Relaxed crystal structures

AgGa5Te8 (P-42m), relaxed in HSE06+D3:
{"group": "P-42m", "cell": {"a": 5.845, "c": 12.009}, "sites": [["Ag", "1a", 0, 0, 0], ["Ga", "1b", 0.5, 0.5, 0.5], ["Ga", "4m", 0, 0.5, 0.2504], ["Te", "4n", 0.2267, 0.2267, 0.3888], ["Te", "4n", 0.2764, 0.2764, 0.8767]]}

K3GaAs2 (Ibam), relaxed in HSE06+D3:
{"group": "Ibam", "cell": {"a": 7.589, "b": 13.936, "c": 6.596}, "sites": [["Ga", "4a", 0, 0, 0.25], ["K", "4b", 0.5, 0, 0.25], ["K", "8j", 0.289, 0.3225, 0], ["As", "8j", 0.1823, 0.0952, 0]]}

Cs2LiGaAs2 (P-4m2), relaxed in HSE06+D3:
{"group": "P-4m2", "cell": {"a": 4.305, "c": 8.432}, "sites": [["Ga", "1a", 0, 0, 0], ["Li", "1b", 0.5, 0.5, 0], ["As", "2g", 0, 0.5, 0.1682], ["Cs", "2g", 0, 0.5, 0.6447]]}

CsRbLiGaAs2 (Pbcm), relaxed in HSE06+D3:
{"group": "Pbcm", "cell": {"a": 15.622, "b": 6.303, "c": 6.305}, "sites": [["Ga", "4c", 0.2579, 0.25, 0], ["Li", "4c", 0.7426, 0.25, 0], ["Cs", "4d", 0.0768, 0.5205, 0.25], ["Rb", "4d", 0.4265, 0.981, 0.25], ["As", "4d", 0.1721, 0.024, 0.25], ["As", "4d", 0.3434, 0.4768, 0.25]]}

CsNaLiGaAs2 (Pbcm), relaxed in r2SCAN:
{"group": "Pbcm", "cell": {"a": 15.471, "b": 6.221, "c": 6.317}, "sites": [["Ga", "4c", 0.2824, 0.25, 0], ["Li", "4c", 0.7159, 0.25, 0], ["Cs", "4d", 0.0895, 0.5182, 0.25], ["Na", "4d", 0.435, 0.9978, 0.25], ["As", "4d", 0.1934, 0.0229, 0.25], ["As", "4d", 0.373, 0.4745, 0.25]]}

CsNaLiGaAs2 (Pbcm), relaxed in HSE06+D3:
{"group": "Pbcm", "cell": {"a": 14.959, "b": 6.028, "c": 6.134}, "sites": [["Ga", "4c", 0.2805, 0.25, 0], ["Li", "4c", 0.7193, 0.25, 0], ["Cs", "4d", 0.0825, 0.5167, 0.25], ["Na", "4d", 0.4332, 0.9847, 0.25], ["As", "4d", 0.1874, 0.0175, 0.25], ["As", "4d", 0.3747, 0.4808, 0.25]]}

CsRbLiGaAs2 (Pbcm), relaxed in HSE06+D3:
{"group": "Pbcm", "cell": {"a": 16.003, "b": 6.205, "c": 12.362}, "sites": [["Ga", "8e", 0.2586, -0.0004, 0.1177], ["Li", "8e", 0.2583, 0.0007, 0.8691], ["Cs", "4c", 0.0756, 0.75, 0], ["Cs", "4d", 0.0751, 0.2824, 0.25], ["Rb", "4c", 0.4293, 0.25, 0], ["Rb", "4d", 0.4284, 0.7169, 0.25], ["As", "4c", 0.1721, 0.25, 0], ["As", "4d", 0.1727, 0.7866, 0.25], ["As", "4c", 0.3453, 0.75, 0], ["As", "4d", 0.3447, 0.2125, 0.25]]}

CsRbLiGaAs2 (Cmce), relaxed in HSE06+D3:
{"group": "Cmce", "cell": {"a": 12.376, "b": 16.061, "c": 6.201}, "sites": [["Rb", "8e", 0.25, 0.1723, 0.25], ["Cs", "8f", 0, 0.1804, 0.7192], ["Li", "8d", 0.3818, 0, 0], ["Ga", "8d", 0.1316, 0, 0], ["As", "8e", 0.25, 0.4132, 0.25], ["As", "8f", 0, 0.0848, 0.2156]]}
